Relaxed crystal structures

CeMg (Pm-3m), relaxed in PBE:
{"group": "Pm-3m", "cell": {"a": 3.857}, "sites": [["Ce", "1a", 0, 0, 0], ["Mg", "1b", 0.5, 0.5, 0.5]]}

CeMg8Zr (P-6m2), relaxed in PBE:
{"group": "P-6m2", "cell": {"a": 3.153, "c": 26.983}, "sites": [["Ce", "1a", 0, 0, 0], ["Mg", "2h", "1/3", "2/3", 0.1089], ["Mg", "2i", "2/3", "1/3", 0.2069], ["Mg", "2g", 0, 0, 0.304], ["Mg", "2h", "1/3", "2/3", 0.4014], ["Zr", "1f", "2/3", "1/3", 0.5]]}
